Relaxed point defects in NaVO3 (C2/c)

Each is one defect in a periodic cell, named by the atoms that it adds and removes. Nearby atoms may have rearranged, and its site needn't be the most stable one. Unless it was free, the lattice is the bulk crystal's, which may come from another functional.

One V vacancy (Na16O48V15, net moment 1 μB), relaxed in r2SCAN+U:
79
Lattice="-10.6289 0 0.0926 19.3288 9.4188 5.3686 -19.3288 9.4188 -5.3686" pbc="T T T"
V -22.882 10.219 -4.053
O -16.387 11.411 -4.06
Na -19.809 8.486 -3.951
Na -15.113 7.772 -3.686
O -21.464 6.979 -3.592
O -21.315 10.26 -3.534
O -13.293 9.397 -2.939
O -11.328 4.642 -2.364
O -11.382 14.049 -2.44
O -16.492 9.115 -2.269
O -8.565 8.51 -1.888
O -8.582 11.817 -1.839
O -14.001 13.066 -1.75
O -13.93 3.751 -1.678
O -13.8 7.042 -1.65
V -7.955 3.924 -1.396
V -13.189 8.526 -1.364
V -7.96 13.269 -1.426
Na -4.879 5.559 -1.295
Na -10.004 6.789 -1.35
V -6.99 8.519 -1.278
Na -10.088 10.142 -1.319
Na -5.032 11.159 -1.317
Na -4.858 14.952 -1.258
Na -10.102 16.241 -1.292
V -12.441 13.2 -1.219
V -12.387 3.913 -1.119
O -11.804 11.72 -0.954
O -6.391 13.101 -0.94
O -6.416 3.749 -0.813
O -6.577 6.988 -0.759
O -11.633 8.404 -0.824
O -6.545 16.555 -0.813
O -11.788 2.454 -0.659
O -9.009 4.712 -0.165
O -3.587 9.366 -0.238
O -8.982 14.019 -0.148
O -6.722 0.315 0.149
O -6.9 9.6 0.239
O -1.736 4.882 0.309
O -1.716 14.036 0.274
O -7.985 1.066 0.649
O 1.08 10.36 0.859
O 1.246 16.478 0.874
O -4.342 5.744 1.011
O 1.23 7.108 1.027
O -4.187 11.718 0.977
O -4.288 15.008 0.985
O -4.075 2.337 1.06
V 1.717 5.578 1.316
V -3.552 10.253 1.309
Na -0.425 12.095 1.318
V 1.752 14.974 1.28
Na -5.756 3.906 1.438
Na 4.682 7.398 1.398
Na -0.484 8.63 1.371
V 2.651 10.262 1.373
Na 4.812 13.288 1.355
V -2.788 5.654 1.544
V -2.739 14.903 1.501
Na -1.097 2.95 1.667
O -1.997 10.421 1.849
O 3.258 5.553 1.912
O -2.2 7.132 1.939
O 3.168 11.742 1.86
O 3.291 15.044 1.853
O 6.047 9.417 2.445
O 0.61 4.824 2.527
O 0.662 14.25 2.516
O 2.77 9.202 2.851
O 10.73 8.625 3.642
O 10.764 11.87 3.614
O 5.578 7.054 3.734
V 6.13 8.567 4.017
V 12.328 8.617 4.05
Na 9.103 10.342 3.985
Na 14.491 11.469 4.056
O 7.685 8.539 4.593
O 15.664 9.417 5.079
